Relaxed structures: SrRhO6I

In SrRhO6I, every Rh atom was replaced by Co or Ir. Each began in the structure of SrRhO6I, and the atoms and the lattice relaxed within its symmetry.

SrRhO6I (P312), relaxed in PBEsol+U (VASP):
{"group": "P312", "cell": {"a": 5.214, "c": 5.35}, "sites": [["I", "1f", "2/3", "1/3", 0.5], ["O", "6l", 0.3735, 0.0093, 0.701], ["Rh", "1d", "1/3", "2/3", 0.5], ["Sr", "1a", 0, 0, 0]]}

SrRhO6I (P312), relaxed in BLYP (SIESTA):
{"group": "P312", "cell": {"a": 5.466, "c": 5.459}, "sites": [["I", "1f", "2/3", "1/3", 0.5], ["O", "6l", 0.0102, 0.3744, 0.7058], ["Rh", "1d", "1/3", "2/3", 0.5], ["Sr", "1a", 0, 0, 0]]}

SrCoO6I (P312), relaxed in PBEsol (our DFT code):
{"group": "P312", "cell": {"a": 5.021, "c": 5.41}, "sites": [["Co", "1d", "1/3", "2/3", 0.5], ["I", "1f", "2/3", "1/3", 0.5], ["O", "6l", 0.0046, 0.3773, 0.6966], ["Sr", "1a", 0, 0, 0]]}

SrCoO6I (P312), relaxed in r2SCAN (our DFT code):
{"group": "P312", "cell": {"a": 5.014, "c": 5.453}, "sites": [["Co", "1d", "1/3", "2/3", 0.5], ["I", "1f", "2/3", "1/3", 0.5], ["O", "6l", 0.3761, 0.0017, 0.6944], ["Sr", "1a", 0, 0, 0]]}

SrCoO6I (P312), relaxed in PBEsol+U (VASP):
{"group": "P312", "cell": {"a": 5.004, "c": 5.432}, "sites": [["Co", "1d", "1/3", "2/3", 0.5], ["I", "1f", "2/3", "1/3", 0.5], ["O", "6l", 0.3761, 0.0001, 0.6965], ["Sr", "1a", 0, 0, 0]]}

SrCoO6I (P312), relaxed in r2SCAN+rVV10 (our DFT code):
{"group": "P312", "cell": {"a": 5.001, "c": 5.415}, "sites": [["Co", "1d", "1/3", "2/3", 0.5], ["I", "1f", "2/3", "1/3", 0.5], ["O", "6l", 0.3758, 0.0013, 0.6957], ["Sr", "1a", 0, 0, 0]]}

SrCoO6I (P312), relaxed in BLYP (SIESTA):
{"group": "P312", "cell": {"a": 5.253, "c": 5.525}, "sites": [["Co", "1d", "1/3", "2/3", 0.5], ["I", "1f", "2/3", "1/3", 0.5], ["O", "6l", 0.0194, 0.3851, 0.7006], ["Sr", "1a", 0, 0, 0]]}

SrIrO6I (P312), relaxed in PBEsol (our DFT code):
{"group": "P312", "cell": {"a": 5.308, "c": 5.28}, "sites": [["I", "1f", "2/3", "1/3", 0.5], ["Ir", "1d", "1/3", "2/3", 0.5], ["O", "6l", 0.0012, 0.367, 0.7018], ["Sr", "1a", 0, 0, 0]]}

SrIrO6I (P312), relaxed in r2SCAN (our DFT code):
{"group": "P312", "cell": {"a": 5.273, "c": 5.343}, "sites": [["I", "1f", "2/3", "1/3", 0.5], ["Ir", "1d", "1/3", "2/3", 0.5], ["O", "6l", 0.3724, 0.011, 0.6994], ["Sr", "1a", 0, 0, 0]]}

SrIrO6I (P312), relaxed in PBEsol+U (VASP):
{"group": "P312", "cell": {"a": 5.308, "c": 5.292}, "sites": [["I", "1f", "2/3", "1/3", 0.5], ["Ir", "1d", "1/3", "2/3", 0.5], ["O", "6l", 0.3674, 0.0015, 0.7019], ["Sr", "1a", 0, 0, 0]]}

SrIrO6I (P312), relaxed in r2SCAN+rVV10 (our DFT code):
{"group": "P312", "cell": {"a": 5.264, "c": 5.291}, "sites": [["I", "1f", "2/3", "1/3", 0.5], ["Ir", "1d", "1/3", "2/3", 0.5], ["O", "6l", 0.3725, 0.011, 0.7012], ["Sr", "1a", 0, 0, 0]]}

SrIrO6I (P312), relaxed in BLYP (SIESTA):
{"group": "P312", "cell": {"a": 5.588, "c": 5.351}, "sites": [["I", "1f", "2/3", "1/3", 0.5], ["Ir", "1d", "1/3", "2/3", 0.5], ["O", "6l", 0.0227, 0.3788, 0.7058], ["Sr", "1a", 0, 0, 0]]}

SrCoO6I (P312), held on the lattice of SrRhO6I, relaxed in HSE06 (our DFT code):
{"group": "P312", "cell": {"a": 5.183, "c": 5.394}, "sites": [["Co", "1d", "1/3", "2/3", 0.5], ["I", "1f", "2/3", "1/3", 0.5], ["O", "6l", 0.3842, 0.0078, 0.6927], ["Sr", "1a", 0, 0, 0]]}

SrCoO6I (P312), held on the lattice of SrRhO6I, relaxed in PBEsol (our DFT code):
{"group": "P312", "cell": {"a": 5.213, "c": 5.343}, "sites": [["Co", "1d", "1/3", "2/3", 0.5], ["I", "1f", "2/3", "1/3", 0.5], ["O", "6l", 0.0033, 0.381, 0.6966], ["Sr", "1a", 0, 0, 0]]}

SrCoO6I (P312), held on the lattice of SrRhO6I, relaxed in r2SCAN (our DFT code):
{"group": "P312", "cell": {"a": 5.209, "c": 5.381}, "sites": [["Co", "1d", "1/3", "2/3", 0.5], ["I", "1f", "2/3", "1/3", 0.5], ["O", "6l", 0.3826, 0.0048, 0.6949], ["Sr", "1a", 0, 0, 0]]}

SrCoO6I (P312), held on the lattice of SrRhO6I, relaxed in PBEsol+U (VASP):
{"group": "P312", "cell": {"a": 5.213, "c": 5.351}, "sites": [["Co", "1d", "1/3", "2/3", 0.5], ["I", "1f", "2/3", "1/3", 0.5], ["O", "6l", 0.3832, 0.004, 0.697], ["Sr", "1a", 0, 0, 0]]}

SrCoO6I (P312), held on the lattice of SrRhO6I, relaxed in r2SCAN+rVV10 (our DFT code):
{"group": "P312", "cell": {"a": 5.198, "c": 5.335}, "sites": [["Co", "1d", "1/3", "2/3", 0.5], ["I", "1f", "2/3", "1/3", 0.5], ["O", "6l", 0.3823, 0.0044, 0.6965], ["Sr", "1a", 0, 0, 0]]}

SrCoO6I (P312), held on the lattice of SrRhO6I, relaxed in BLYP (SIESTA):
{"group": "P312", "cell": {"a": 5.466, "c": 5.459}, "sites": [["Co", "1d", "1/3", "2/3", 0.5], ["I", "1f", "2/3", "1/3", 0.5], ["O", "6l", 0.0221, 0.3891, 0.7004], ["Sr", "1a", 0, 0, 0]]}
